Relaxed structures: Zn0.8125Mg0.1875Se/CdS0.4375Se0.5625 on InP(110)

Each layer is strained to the substrate's lattice, and an alloy is one quasirandom cell.

Bulk Zn0.8125Mg0.1875Se, strained in its (110) plane (3 Mg, 16 Se and 13 Zn atoms), relaxed in r2SCAN+rVV10:
32
Lattice="8.3226 0 0 0 11.77 0 0 0 7.8753" pbc="T T T"
Se 2.074 4.456 0.984
Se 6.24 4.514 1.022
Zn 0.011 5.876 0.994
Zn 4.145 5.904 1.001
Se 2.078 10.323 0.996
Se 6.245 10.346 0.987
Zn 0.02 11.722 0.997
Zn 4.142 11.76 1.002
Se 8.322 1.479 2.943
Se 4.166 1.556 2.914
Zn 2.055 2.921 2.93
Zn 6.269 2.94 2.924
Se 0.008 7.379 2.943
Se 4.157 7.458 2.912
Zn 2.055 8.799 2.929
Zn 6.27 8.808 2.925
Se 2.016 4.386 4.924
Se 6.312 4.442 4.876
Zn 0.018 5.879 4.912
Mg 4.155 5.866 4.917
Se 2.017 10.244 4.916
Se 6.321 10.261 4.921
Zn 0.024 11.72 4.905
Mg 4.158 11.691 4.904
Se 0.057 1.418 6.894
Se 4.082 1.487 6.927
Zn 2.045 2.915 6.914
Mg 6.246 2.892 6.909
Se 0.003 7.367 6.901
Se 4.161 7.445 6.942
Zn 2.055 8.802 6.919
Zn 6.269 8.806 6.921

Bulk CdS0.4375Se0.5625, strained in its (110) plane (16 Cd, 7 S and 9 Se atoms), relaxed in r2SCAN+rVV10:
32
Lattice="8.3226 0 0 0 11.77 0 0 0 8.6762" pbc="T T T"
S 2.072 4.408 1.116
Se 6.248 4.409 1.115
Cd 0.061 5.936 1.15
S 2.066 10.247 1.116
S 6.258 10.258 1.122
Cd 0.005 11.725 1.149
Cd 4.159 11.667 1.091
Cd 4.098 5.921 1.154
S 0.027 1.402 3.231
Se 4.139 1.409 3.233
Cd 2.023 2.956 3.188
S 0.023 7.379 3.231
S 4.137 7.376 3.23
Cd 6.24 8.787 3.188
Cd 6.303 2.881 3.253
Cd 2.082 8.863 3.252
Cd 0.062 0.026 5.357
Se 2.073 4.393 5.396
Se 6.249 4.407 5.391
Cd 0.005 6.006 5.355
Cd 4.156 5.991 5.352
S 2.064 10.244 5.389
Se 6.258 10.245 5.39
Cd 4.099 11.739 5.42
Se 0.024 1.395 7.612
Se 4.137 1.409 7.615
Cd 6.248 2.97 7.591
Se 0.024 7.352 7.611
Se 4.137 7.355 7.612
Cd 2.074 8.982 7.59
Cd 2.074 3.042 7.661
Cd 6.247 8.91 7.66

A superlattice of the two layers (32 Cd, 6 Mg, 14 S, 50 Se and 26 Zn atoms), relaxed in r2SCAN:
128
Lattice="8.3226 0 0 0 11.77 0 0 0 33.103" pbc="T T T"
Zn 0.005 0.036 1.027
Zn 4.154 0.054 1.045
Se 6.243 4.553 1.042
Zn 0.001 5.91 1.017
Zn 4.161 5.933 1.003
Se 2.081 4.552 1.072
Se 2.079 10.444 1.057
Se 6.243 10.453 1.082
Se 4.166 1.643 2.927
Se 0.004 7.445 2.948
Se 4.163 7.524 2.888
Zn 2.055 8.862 2.946
Se 8.322 1.56 2.969
Zn 2.054 2.987 2.974
Zn 6.271 3.008 2.957
Zn 6.272 8.872 2.967
Zn 0.023 0.012 4.921
Mg 4.152 0.009 4.912
Se 6.309 4.52 4.9
Zn 0.02 5.947 4.923
Mg 4.157 5.943 4.91
Se 2.024 10.314 4.934
Se 2.024 4.463 4.958
Se 6.309 10.338 4.955
Se 0.062 1.489 6.908
Se 4.099 1.566 6.938
Zn 2.054 2.983 6.938
Mg 6.265 2.974 6.934
Se 0.004 7.438 6.91
Se 4.161 7.512 6.942
Zn 2.057 8.871 6.936
Zn 6.269 8.875 6.944
Zn 0.021 0.022 8.885
Zn 4.144 0.06 8.882
Se 2.077 4.527 8.884
Se 6.243 4.59 8.918
Zn 0.015 5.948 8.879
Zn 4.146 5.982 8.883
Se 2.082 10.391 8.893
Se 6.246 10.413 8.888
Se 4.169 1.636 10.789
Se 8.32 1.555 10.831
Zn 2.055 2.993 10.834
Zn 6.269 3.025 10.829
Se 0.009 7.453 10.829
Se 4.159 7.524 10.804
Zn 2.059 8.869 10.836
Zn 6.268 8.882 10.834
Zn 0.025 0.018 12.787
Mg 4.151 0.022 12.779
Se 2.024 4.461 12.832
Se 6.309 4.517 12.789
Zn 0.02 5.942 12.787
Mg 4.156 5.94 12.812
Se 2.026 10.328 12.823
Se 6.307 10.349 12.829
Se 0.007 7.462 14.736
Se 0.071 1.496 14.761
Se 4.09 1.577 14.794
Mg 6.267 2.933 14.794
Zn 2.051 2.983 14.819
Se 4.156 7.538 14.81
Zn 2.052 8.867 14.818
Zn 6.272 8.865 14.812
S 2.065 4.312 16.752
S 2.06 10.126 16.788
S 6.261 10.153 16.758
Cd 4.147 11.582 16.775
Se 6.248 4.37 16.878
Cd 0.072 5.889 16.865
Cd 4.08 5.873 16.883
Cd 0.013 11.638 16.852
S 0.025 1.317 18.944
Se 4.136 1.307 18.943
Cd 2.028 2.878 18.855
Cd 6.235 8.721 18.874
Cd 6.295 2.799 18.991
S 0.024 7.313 18.965
S 4.13 7.306 18.979
Cd 2.081 8.803 18.976
Se 2.07 4.305 21.083
Se 6.246 4.326 21.129
Cd 0.004 5.927 21.086
Cd 4.15 5.912 21.095
S 2.059 10.18 21.117
Se 6.253 10.17 21.092
Cd 0.053 11.731 21.088
Cd 4.098 11.672 21.156
Se 0.022 1.323 23.347
Cd 6.246 2.898 23.335
Se 0.021 7.275 23.345
Se 4.133 7.284 23.348
Cd 2.067 8.91 23.319
Se 4.133 1.338 23.355
Cd 2.069 2.975 23.368
Cd 6.246 8.839 23.37
S 2.069 4.335 25.51
Se 6.246 4.334 25.538
S 2.064 10.178 25.523
S 6.255 10.184 25.517
Cd 4.157 11.602 25.514
Cd 0.056 5.867 25.572
Cd 4.097 5.851 25.568
Cd 0.001 11.656 25.565
Cd 2.022 2.878 27.581
S 4.136 7.307 27.647
Cd 6.24 8.719 27.588
S 0.025 1.321 27.659
Se 4.136 1.324 27.674
Cd 6.3 2.801 27.673
S 0.023 7.307 27.659
Cd 2.08 8.798 27.661
Se 2.068 4.324 29.785
Se 6.253 4.333 29.808
Cd 0.002 5.945 29.799
Cd 4.158 5.914 29.767
S 2.062 10.171 29.807
Se 6.26 10.163 29.801
Cd 0.056 11.728 29.803
Cd 4.106 11.661 29.876
Cd 6.243 2.945 32.043
Se 4.145 7.255 32.047
Cd 2.08 8.898 32.006
Se 0.011 1.342 32.06
Se 4.15 1.343 32.077
Cd 2.079 2.975 32.052
Se 0.015 7.265 32.085
Cd 6.24 8.846 32.085
